Relaxed structures: amorphous Si70H30 at 1.919 g/cm³

A learned potential made each cell by melting and quenching, and DFT then relaxed it at 0 K.

A cell of the glass, at a fixed density (H38Si89), relaxed in r2SCAN+rVV10:
127
Lattice="12.9981 0 0 0 12.9981 0 0 0 12.9981" pbc="T T T"
H 11.979 11.046 0.176
Si 8.96 11.319 0.233
Si 9.775 2.325 0.264
Si 4.311 2.851 0.493
Si 5.624 12.079 0.51
Si 2.291 3.916 0.557
Si 8.645 5.684 0.574
Si 9.762 9.161 0.627
Si 6.45 4.974 0.717
Si 11.059 12.111 0.701
Si 4.674 6.691 0.883
Si 0.741 0.883 1.069
Si 8.107 7.753 1.398
Si 5.939 8.639 1.373
Si 0.37 6.518 1.53
Si 1.756 10.138 1.521
Si 8.078 1.564 1.719
Si 10.118 4.178 1.686
Si 2.624 5.874 1.733
Si 7.552 12.316 1.812
Si 6.219 3.046 1.979
H 3.167 9.962 1.974
Si 0.993 2.932 2.172
Si 12.291 4.622 2.515
Si 0.289 8.598 2.526
Si 11.126 9.473 2.537
Si 0.853 12.049 2.538
Si 11.568 11.749 2.923
H 2.578 5.799 3.224
Si 9.172 2.739 3.348
H 4.542 12.221 3.298
H 1.594 2.651 3.516
H 3.278 8.116 3.471
Si 6.153 9.293 3.645
H 3.968 1.536 3.665
H 4.852 6.19 3.688
Si 7.887 7.7 3.721
H 10.565 1.688 3.758
H 10.683 6.736 3.885
Si 7.276 11.387 3.948
H 0.693 8.556 3.972
H 3.473 4.184 4.109
Si 10.145 8.118 4.097
Si 3.867 0.167 4.227
Si 6.231 3.514 4.28
H 7.492 6.363 4.272
Si 11.268 0.448 4.486
Si 3.989 8.975 4.455
H 3.341 10.315 4.453
Si 4.569 5.056 4.612
Si 1.681 12.568 4.67
Si 12.034 4.88 4.886
H 5.674 2.3 4.952
H 12.653 6.202 5.222
Si 8.306 3.437 5.355
H 4.82 0.124 5.498
H 1.602 11.349 5.522
Si 0.23 1.142 5.596
H 1.929 3.818 5.56
Si 8.805 10.888 5.686
Si 6.583 12.715 5.79
Si 0.549 3.417 5.933
Si 9.987 4.865 6.213
Si 10.076 8.964 6.181
H 3.789 2.187 6.399
Si 10.233 12.622 6.377
Si 3.908 8.158 6.6
Si 4.064 5.84 6.748
Si 7.528 1.75 6.838
H 11.247 9.655 6.781
H 11.411 11.881 6.934
H 12.958 0.611 6.972
H 12.253 7.827 7.106
H 2.725 5.343 7.163
Si 6.993 10.879 7.158
Si 9.487 6.965 7.285
H 2.711 8.658 7.339
H 2.373 12.52 7.581
Si 5.822 8.916 7.651
Si 9.556 1.281 7.886
Si 3.827 2.28 7.895
Si 10.633 3.492 8.066
Si 12.971 3.77 8.141
H 3.009 3.466 8.236
Si 7.322 7.108 8.228
Si 5.775 5.279 8.255
Si 11.588 7.275 8.336
H 5.56 12.708 8.318
Si 6.083 2.87 8.385
H 7.534 11.347 8.471
Si 2.8 0.328 8.769
Si 0.271 5.887 9.081
H 10.038 9.899 9.379
Si 4.755 12.231 9.492
Si 4.985 9.89 9.637
H 2.096 8.702 9.777
Si 11.209 9.053 9.79
H 12.411 9.924 9.83
Si 9.63 0.412 10.051
Si 0.91 3.184 10.232
Si 1.091 0.869 10.315
H 2.26 3.814 10.279
Si 10.207 4.329 10.264
Si 5.342 5.919 10.5
Si 6.74 2.38 10.636
Si 7.301 7.337 10.582
Si 11.878 0.106 10.726
Si 3.098 9.107 10.844
Si 12.402 4.795 11.008
Si 6.839 9.674 11.026
H 11.996 11.644 10.967
Si 9.039 2.455 11.07
Si 8.056 11.788 11.112
Si 6.047 0.178 11.222
Si 9.214 6.232 11.354
H 2.513 6.063 11.699
Si 3.686 6.991 11.709
H 0.764 7.523 11.663
Si 5.578 3.987 11.821
Si 10.746 7.972 11.82
H 0.37 10.343 11.778
Si 1.783 10.544 12.214
Si 2.018 12.935 12.25
Si 12.68 6.731 12.323
Si 5.187 9.995 12.671
Si 4.127 0.64 12.893
Si 11.742 1.108 12.855

A cell of the glass, at a fixed density (H38Si89), relaxed in r2SCAN+rVV10:
127
Lattice="12.9981 0 0 0 12.9981 0 0 0 12.9981" pbc="T T T"
Si 4.948 6.957 0.005
Si 9.893 12.2 0.024
Si 0.697 6.216 0.101
H 7.037 9.168 0.131
Si 10.17 9.848 0.216
H 8.504 12.673 0.232
H 4.765 8.401 0.328
Si 4.009 2.155 0.352
Si 8.293 6.362 0.358
H 6.976 11.038 0.534
Si 6.019 3.561 0.601
Si 3.899 11.523 0.586
Si 0.496 12.532 0.599
H 9.589 5.927 0.954
H 11.234 1.908 1.095
Si 11.445 0.448 1.284
Si 2.471 9.703 1.314
H 2.763 8.244 1.406
Si 2.662 0.307 1.474
Si 6.314 5.789 1.468
H 11.196 4.128 1.606
Si 6.016 11.451 1.584
H 1.661 3.885 1.822
H 6.81 1.496 1.934
Si 0.365 10.538 1.961
Si 12.684 6.937 2.101
Si 11.527 9.042 2.088
H 8.537 12.934 2.535
H 3.57 6.834 2.571
Si 7.089 0.249 2.678
H 6.911 3.263 2.698
Si 11.815 4.879 2.743
H 5.978 8.499 2.779
Si 0.948 3.85 3.148
H 9.05 7.272 3.149
H 8.998 2.242 3.155
Si 5.682 9.879 3.277
H 3.89 1.791 3.378
H 0.782 2.384 3.434
H 10.512 11.542 3.49
Si 11.414 12.745 3.527
Si 3.365 10.174 3.606
Si 6.256 6.063 3.839
H 8.456 10.767 3.836
Si 2.576 12.409 3.811
Si 6.282 3.756 3.962
Si 3.877 6.589 4.026
Si 0.406 11.665 4.013
Si 0.391 7.376 4.312
Si 4.244 2.824 4.392
Si 8.628 6.597 4.43
Si 9.448 2.701 4.506
Si 10.298 4.827 4.525
Si 2.748 4.578 4.55
Si 11.506 8.899 4.57
Si 7.27 10.721 4.762
H 5.086 12.75 4.767
Si 2.476 8.367 4.861
Si 6.566 12.939 4.942
Si 10.639 0.919 5.389
H 12.553 3.182 5.36
Si 7.584 3.217 5.742
H 9.532 0.018 5.87
Si 9.64 8.187 5.877
Si 12.747 10.469 5.909
Si 3.087 12.962 6.082
Si 11.867 4.22 6.208
Si 0.402 5.925 6.242
H 4.636 10.164 6.166
H 7.649 4.549 6.412
Si 4.355 1.864 6.531
Si 8.213 9.848 6.659
Si 6.661 1.424 6.844
Si 2.424 4.869 6.854
Si 1.403 9.096 6.871
Si 5.784 7.354 7.142
H 9.112 10.985 7.059
Si 4.193 11.194 7.16
Si 12.046 0.882 7.29
Si 1.379 0.731 7.56
H 8.812 4.051 7.75
Si 12.909 7.529 7.787
Si 2.635 2.739 7.906
Si 12.007 11.579 7.944
Si 10.637 7.953 8.012
H 6.121 3.403 8.222
Si 4.081 6.024 8.2
Si 11.64 3.023 8.26
Si 6.777 9.123 8.388
Si 2.557 10.245 8.501
H 8.931 0.094 8.698
H 6.976 12.188 8.67
Si 8.036 1.284 8.835
Si 9.398 3.206 8.811
Si 5.851 11.231 8.779
Si 7.024 6.313 8.87
Si 5.561 4.402 9.19
Si 10.65 10.044 9.195
Si 1.032 11.929 9.155
Si 9.318 6.528 9.362
H 9.296 10.615 9.482
Si 0.474 6.525 9.751
Si 3.662 2.96 10.004
Si 12.259 4.457 10.131
Si 2.782 6.631 10.07
H 5.213 11.438 10.109
Si 7.767 8.061 10.283
Si 3.307 8.897 10.262
Si 9.888 4.61 10.615
H 4.758 9.082 10.556
Si 7.14 1.342 11.023
Si 4.827 1.31 11.263
Si 6.066 3.438 11.279
Si 11.661 9.783 11.369
Si 0.471 11.434 11.469
Si 0.087 7.918 11.598
H 10.19 12.467 11.574
H 5.724 6.924 11.722
Si 1.803 9.538 11.906
Si 2.677 3.633 12.034
H 8.093 5.609 12.09
H 3.958 11.581 12.087
Si 0.347 4.001 12.166
Si 2.959 5.943 12.339
Si 8.202 2.768 12.618
Si 8.265 8.561 12.556
H 12.612 3.007 12.995

A cell of the glass, at a fixed density (H38Si88), relaxed in r2SCAN+rVV10:
126
Lattice="12.95 0 0 0 12.95 0 0 0 12.95" pbc="T T T"
Si 7.475 4.072 0.144
Si 12.697 9.057 0.05
Si 0.796 0.174 0.158
Si 4.691 9.082 0.644
Si 6.91 6.34 0.652
Si 6.664 10.526 0.689
Si 0.759 7.149 0.948
Si 0.771 10.923 0.972
Si 4.529 2.258 1.229
H 2.186 7.521 1.23
Si 3.211 4.17 1.407
Si 10.484 5.944 1.41
Si 0.882 3.717 1.468
Si 2.957 10.411 1.532
Si 8.711 9.568 1.697
Si 0.23 1.538 1.866
Si 10.845 1.508 2.021
Si 8.615 7.193 2.007
Si 3.736 12.6 1.973
Si 5.203 7.321 2.079
Si 7.866 3.245 2.323
Si 6.039 12.151 2.352
Si 10.122 3.764 2.514
H 4.967 1.918 2.616
H 0.376 4.338 2.726
Si 12.272 6.811 2.692
Si 3.83 5.701 3.018
Si 7.443 0.995 3.083
H 6.937 4.113 3.12
Si 2.025 0.777 3.241
Si 1.237 10.297 3.189
H 8.308 6.874 3.424
Si 9.595 0.15 3.535
H 2.63 6.337 3.626
H 12.534 5.755 3.712
Si 9.263 10.749 3.744
H 2.682 1.926 3.93
H 10.619 4.022 3.905
Si 12.633 8.729 3.94
H 4.626 5.042 4.1
Si 5.594 8.505 4.174
H 6.9 1.379 4.435
Si 5.602 10.874 4.359
H 7.043 8.313 4.517
Si 1.103 12.103 4.611
H 7.01 5.875 4.768
H 12.592 12.383 4.822
H 9.94 0.597 4.921
H 4.798 0.762 5.009
H 9.968 8.156 5.038
Si 10.712 9.454 5.009
H 0.852 2.139 5.341
H 1.54 6.587 5.356
Si 7.644 10.88 5.533
Si 0.421 7.478 5.721
H 9.182 6.352 5.768
Si 4.566 12.445 5.774
H 2.606 4.922 5.852
Si 7.762 6.002 6.048
H 7.894 12.274 6.019
H 12.239 6.649 6.222
Si 4.561 7.697 6.19
H 7.945 2.783 6.43
Si 2.382 12.527 6.492
Si 1.221 1.622 6.692
H 11.063 1.097 6.786
Si 3.521 5.659 6.767
H 0.878 8.396 6.793
H 9.831 11.48 7.073
H 4.566 2.755 7.232
Si 7.482 3.992 7.175
Si 10.721 10.28 7.243
H 1.831 2.761 7.429
H 6.874 0.745 7.519
Si 5.133 4.111 7.482
Si 6.59 7.505 7.457
Si 12.226 0.809 7.672
Si 7.481 9.657 7.693
Si 3.251 8.896 7.751
Si 5.678 12.857 7.794
Si 1.847 10.852 8.024
H 9.207 1.03 8.129
Si 12.507 11.447 8.072
H 3.202 1.801 8.519
H 12.261 7.733 8.459
H 9.943 5.263 8.585
Si 2.463 6.844 8.671
Si 8.624 4.764 9.103
Si 9.399 9.556 9.089
Si 4.271 1.046 9.205
Si 6.202 11.073 9.184
H 0.175 3.115 9.537
Si 7.003 6.336 9.514
Si 0.325 7.446 9.516
Si 8.859 0.839 9.566
Si 4.493 9.614 9.574
H 7.456 1.317 9.743
Si 12.308 1.895 9.747
Si 5.292 4.773 9.703
H 11.979 4.703 9.813
Si 2.548 10.581 10.279
Si 9.022 11.544 10.344
H 2.011 2.567 10.402
Si 12.381 11.33 10.383
Si 5.179 2.641 10.622
Si 3.766 6.316 10.597
Si 2.996 12.772 10.729
Si 0.677 0.284 10.806
Si 12.264 5.773 10.797
Si 0.617 9.375 10.867
Si 10.279 2.122 10.962
Si 9.326 8.264 11.22
Si 9.136 4.172 11.348
Si 4.906 8.25 11.381
Si 3.018 2.82 11.466
Si 7.106 7.519 11.539
Si 6.975 11.584 11.486
Si 10.297 6.159 11.934
Si 10.673 11.682 11.938
Si 2.816 4.975 12.218
Si 6.249 2.197 12.601
Si 0.606 5.215 12.616
Si 3.035 0.796 12.847
Si 7.681 0.365 12.923
Si 10.033 0.803 12.85
Si 10.355 9.602 12.909

A cell of the glass, at a fixed density (H38Si89), relaxed in r2SCAN+rVV10:
127
Lattice="12.9981 0 0 0 12.9981 0 0 0 12.9981" pbc="T T T"
Si 5.21 1.756 0.074
Si 3.99 11.274 0.151
Si 4.357 7.405 0.313
Si 12.436 10.01 0.282
H 11.828 2.594 0.431
Si 5.122 5.136 0.374
Si 8.095 8.124 0.36
Si 7.364 11.395 0.506
Si 2.965 1.566 0.614
Si 9.04 12.995 0.695
H 0.642 0.427 0.819
Si 10.601 5.634 0.844
H 8.337 1.261 1.057
H 10.63 4.172 1.114
Si 1.168 5.038 1.056
H 6.045 2.179 1.234
H 4.089 4.588 1.314
Si 2.305 7.076 1.415
Si 7.168 5.027 1.523
Si 6.093 8.209 1.589
H 7.52 3.649 1.977
Si 12.962 0.239 2.127
Si 9.443 8.832 2.218
Si 11.103 10.399 2.238
Si 10.708 12.717 2.193
H 0.641 4.473 2.33
Si 6.304 10.377 2.354
Si 4.142 11.225 2.559
H 11.126 3.989 2.918
Si 10.56 6.854 2.867
Si 2.723 1.886 2.955
H 3.424 3.19 3.189
Si 6.486 6.561 3.181
H 5.157 6.036 3.631
Si 1.858 7.751 3.621
Si 0.486 1.9 3.664
H 9.676 6.023 3.747
Si 2.447 10.054 3.692
Si 0.762 11.648 3.68
H 5.431 0.795 3.752
Si 8.016 9.797 3.832
Si 4.061 0.194 3.904
Si 10.208 1.103 4.021
Si 11.518 3.064 3.994
H 8.763 1.434 4.132
H 0.03 5.498 4.083
Si 12.649 6.954 4.075
H 4.714 8.925 4.411
H 7.496 12.781 4.384
H 6.669 3.796 4.537
Si 11.789 10.66 4.481
Si 7.384 7.873 4.932
H 11.421 3.776 5.297
Si 7.812 11.631 5.274
Si 0.465 0.305 5.373
H 10.397 7.172 5.64
Si 11.163 12.641 5.585
H 2.402 5.338 5.722
Si 5.45 8.872 5.717
Si 6.288 4.192 5.921
H 5.11 5.099 5.873
Si 2.347 6.828 5.856
Si 2.078 10.128 6.014
Si 4.164 12.682 6.249
Si 0.079 7.422 6.344
H 8.182 1.993 6.367
Si 9.091 7.178 6.352
Si 12.84 9.762 6.398
H 1.337 0.728 6.508
Si 5.851 11.053 6.47
H 5.895 2.968 6.666
H 4.775 0.943 6.801
Si 9.327 12.176 6.948
Si 8.023 5.244 7.096
H 11.32 3.035 7.169
Si 4.075 7.839 7.213
H 12.364 6.6 7.364
Si 8.656 1.319 7.61
H 8.959 4.189 7.586
Si 2.723 11.786 7.983
Si 2.674 9.463 8.117
Si 0.319 11.399 8.176
Si 10.703 2.27 8.291
Si 9.025 8.285 8.413
Si 8.716 10.616 8.579
H 0.637 1.42 8.708
H 5.597 4.434 8.775
H 2.279 6.239 8.774
Si 6.377 10.946 8.771
Si 12.385 0.614 8.904
Si 7.39 6.611 8.929
Si 5.147 7.248 9.247
Si 7.173 1.636 9.406
H 11.888 7.036 9.426
H 3.08 1.491 9.49
H 2.517 3.513 9.575
Si 6.419 3.781 9.843
H 0.033 4.517 9.756
Si 3.406 0.093 9.905
Si 10.695 7.71 10.013
Si 5.772 12.84 10.014
Si 10.066 3.723 10.113
Si 2.976 6.472 10.085
Si 0.424 10.195 10.19
Si 5.764 9.295 10.344
Si 8.222 5.15 10.519
Si 9.47 10.927 10.723
Si 2.891 4.197 10.849
Si 12.12 4.428 10.94
H 10.059 6.715 10.922
Si 1.952 8.516 10.953
Si 8.78 2.008 11.056
Si 12.145 0.433 11.226
Si 11.347 9.634 11.163
Si 9.884 0.059 11.552
Si 5 3.594 11.626
Si 7.708 9.771 11.801
Si 3.973 9.283 11.874
Si 0.476 11.692 11.992
Si 12.647 2.526 12.176
Si 2.518 12.723 12.158
H 8.064 2.526 12.264
Si 5.786 12.6 12.356
Si 1.781 3.295 12.687
Si 12.529 6.008 12.663
Si 8.532 5.898 12.824
Si 0.716 8.05 12.94

A cell of the glass, at a fixed density (H38Si89), relaxed in r2SCAN+rVV10:
127
Lattice="12.9981 0 0 0 12.9981 0 0 0 12.9981" pbc="T T T"
Si 10.329 2.458 0.146
H 4.06 11.924 0.149
H 1.307 12.395 0.127
Si 9.234 12.101 0.359
Si 3.232 8.931 0.648
H 4.848 4.004 0.662
Si 6.417 10.059 0.743
H 7.315 11.239 0.67
Si 0.036 12.469 0.901
Si 6.686 6.353 1.108
Si 4.331 10.886 1.191
Si 12.258 3.061 1.312
Si 3.775 4.841 1.271
H 12.369 6.272 1.414
Si 12.456 10.262 1.415
H 7.378 1.64 1.481
Si 0.829 6.575 1.478
Si 8.487 2.634 1.567
Si 4.519 7.043 1.637
Si 7.749 8.357 1.623
Si 9.976 5.872 1.828
Si 1.221 8.837 1.754
Si 7.899 4.772 2.329
Si 12.875 1.121 2.444
Si 9.383 11.708 2.695
Si 11.283 4.309 2.985
Si 9.561 7.844 2.976
H 5.124 0.142 3.079
Si 10.757 9.84 3.106
H 1.585 9.001 3.196
Si 4.438 11.824 3.278
Si 9.865 2.417 3.441
Si 3.236 4.303 3.444
Si 10.881 0.345 3.477
H 2.733 2.911 3.611
Si 1.611 6.023 3.644
H 3.097 12.122 3.829
Si 4.875 7.23 4.01
H 6.774 2.602 4.131
H 12.847 11.373 4.255
Si 7.763 12.019 4.44
H 7.481 0.487 4.505
Si 0.893 1.226 4.518
Si 7.153 4.006 4.495
H 2.341 0.907 4.65
Si 12.707 5.109 4.618
H 9.018 2.492 4.653
H 1.727 10.838 4.685
Si 5.025 5.013 4.794
Si 5.825 10.719 4.82
Si 2.746 7.754 4.865
Si 6.574 8.494 5.057
Si 12.394 12.54 5.079
Si 8.837 7.806 5.202
Si 10.427 9.635 5.543
H 10.958 1.683 5.72
Si 0.522 3.199 5.707
Si 2.326 9.979 5.736
H 5.625 1.273 5.937
H 1.956 3.555 5.915
Si 11.765 6.356 6.338
Si 8.971 11.322 6.3
Si 8.611 3.821 6.437
Si 9.486 5.989 6.697
Si 4.329 10.75 6.764
Si 10.549 2.427 6.944
Si 4.207 4.977 6.992
Si 3.06 7.01 7.005
Si 11.855 8.59 7.119
H 9.386 12.702 7.064
H 3.333 3.796 7.225
H 2.135 1.133 7.287
H 1.401 5.302 7.332
Si 12.748 12.013 7.329
Si 5.72 1.289 7.427
Si 6.517 8.508 7.41
Si 0.801 9.892 7.5
H 1.841 7.254 7.836
H 4.387 1.733 7.936
Si 12.614 2.992 7.929
Si 0.034 5.295 7.925
Si 4.321 8.671 7.986
Si 7.596 10.553 8.046
Si 0.906 0.967 8.124
Si 7.23 2.977 8.161
Si 5.711 12.059 8.21
Si 9.882 0.752 8.407
Si 5.87 4.798 8.587
Si 7.033 6.808 8.817
Si 9.272 6.477 8.985
Si 11.187 11.938 9.03
Si 10.595 8.38 9.174
H 2.633 11.492 9.168
H 1.375 0.821 9.531
Si 9.473 10.415 9.542
Si 1.688 10.424 9.643
H 5.214 12.099 9.62
Si 8.541 1.95 9.829
H 5.113 4.565 9.853
H 2.779 4.546 10.02
Si 3.767 7.602 10.084
Si 0.041 5.921 10.158
Si 12.437 3.638 10.514
Si 2.311 5.837 10.62
H 6.776 10.097 10.569
Si 12.871 11.467 10.624
H 7.705 1.194 10.809
Si 5.885 7.126 10.8
Si 10.168 3.248 10.993
Si 9.089 5.262 11.006
Si 11.835 7.715 11.118
H 4.254 10.351 11.137
H 0.416 12.724 11.176
H 11.094 0.192 11.288
Si 3.111 9.395 11.303
Si 6.712 9.068 11.652
H 6.212 4.094 11.923
Si 9.719 10.365 11.9
Si 6.912 5.408 11.966
Si 11.986 9.878 12.126
H 1.591 2.16 12.498
Si 0.692 3.361 12.503
Si 10.206 6.626 12.481
Si 8.752 8.422 12.55
Si 11.107 0.307 12.783
Si 1.986 5.269 12.886
H 8.106 12.967 12.914

A cell of the glass, at a fixed density (H38Si88), relaxed in r2SCAN+rVV10:
126
Lattice="12.95 0 0 0 12.95 0 0 0 12.95" pbc="T T T"
H 11.689 3.082 0.074
Si 6.341 2.109 0.495
Si 1.94 3.509 0.523
H 5.362 10.665 0.504
Si 6.153 9.399 0.623
H 10.699 11.501 0.572
Si 10.355 5.192 0.737
Si 8.858 6.933 0.716
Si 4.894 7.45 0.861
H 3.767 12.885 1.031
Si 12.059 0.456 1.104
Si 0.657 9.576 1.205
Si 12.477 2.789 1.339
Si 1.238 5.767 1.274
H 5.744 1.115 1.424
Si 5.827 4.256 1.399
Si 9.731 0.55 1.508
Si 2.53 7.883 1.519
Si 9.816 8.838 1.606
Si 6.808 6.317 1.909
Si 0.719 11.942 2.045
Si 2.846 0.023 2.193
Si 7.825 9.812 2.336
H 6.915 12.773 2.283
Si 2.602 2.414 2.555
Si 8.185 12.072 2.634
Si 10.994 4.021 2.717
Si 11.864 8.851 2.785
Si 4.385 3.883 3.243
Si 10.041 1.969 3.331
Si 2.996 9.032 3.53
Si 0.988 5.377 3.609
Si 3.577 11.357 3.774
H 5.05 11.446 4.011
Si 0.83 3.013 4.102
H 5.318 3.195 4.184
Si 7.006 6.72 4.174
Si 12.337 7.034 4.241
H 4.135 8.379 4.232
H 8.218 4.139 4.277
H 1.797 8.92 4.426
Si 0.218 12.233 4.383
H 7.001 2.265 4.472
Si 7.249 8.975 4.468
Si 12.035 1.434 4.565
Si 3.076 5.249 4.722
Si 11.828 10.301 4.718
Si 10.953 5.292 4.761
H 5.774 6.169 4.823
Si 8.331 1.776 4.923
H 5.966 9.58 4.924
Si 8.296 12.452 4.906
H 4.709 0.996 5.014
Si 8.63 5.353 5.058
Si 2.283 12.107 5.588
Si 2.423 3.199 5.821
Si 9.977 11.215 5.843
Si 3.583 1.134 5.984
Si 12.276 8.42 6.13
H 4.456 7.844 6.275
Si 8.636 9.361 6.32
Si 3.263 6.97 6.431
H 5.585 3.308 6.648
Si 11.486 2.229 6.749
Si 9.115 2.431 6.981
Si 11.792 4.602 7.028
Si 1.39 8.409 7.15
Si 8.324 4.653 7.241
H 4.174 1.011 7.349
H 7.603 9.734 7.333
Si 1.888 10.706 7.469
H 3.536 6.185 7.672
Si 10.427 8.58 7.679
H 4.804 9.762 7.744
Si 6.328 3.663 7.902
H 6.716 0.507 7.994
Si 2.233 3.661 8.085
Si 10.71 10.912 8.079
Si 12.499 1.02 8.466
Si 7.471 1.687 8.512
H 3.589 4.076 8.518
Si 10.111 5.147 8.602
Si 12.907 11.647 8.574
Si 0.582 5.163 8.679
H 7.652 11.313 8.694
H 5.404 4.412 8.784
Si 3.794 10.155 8.776
H 2.516 0.671 9.257
Si 1.592 1.842 9.34
Si 1.147 7.39 9.263
Si 8.894 11.655 9.443
H 4.732 0.19 9.465
Si 10.314 7.257 9.687
H 4.355 7.198 9.934
H 7.08 4.568 10.004
Si 3.245 8.19 10.046
Si 10.923 1.441 10.153
Si 4.498 11.861 10.186
Si 8.697 0.861 10.335
Si 10.558 3.712 10.372
H 6.084 9.156 10.377
Si 12.711 4.392 10.822
H 2.495 5.004 10.806
H 3.932 3.074 10.891
Si 12.362 7.685 10.886
Si 0.427 11.616 10.877
H 5.715 11.566 10.995
Si 8.465 7.167 11.307
Si 7.311 5.147 11.351
Si 0.879 2.446 11.492
H 3.135 8.577 11.49
Si 7.096 9.009 11.463
Si 8.599 10.729 11.522
Si 2.647 11.987 11.598
Si 3.423 4.226 11.688
Si 12.375 0.607 11.78
Si 12.552 9.73 12.013
H 2.595 0.413 12.174
H 5.476 2.084 12.223
Si 9.103 3.84 12.212
H 7.935 11.77 12.379
Si 5.206 5.489 12.463
Si 12.403 5.952 12.584
Si 8.516 1.604 12.663
H 2.881 11.008 12.704
Si 10.44 10.213 12.801
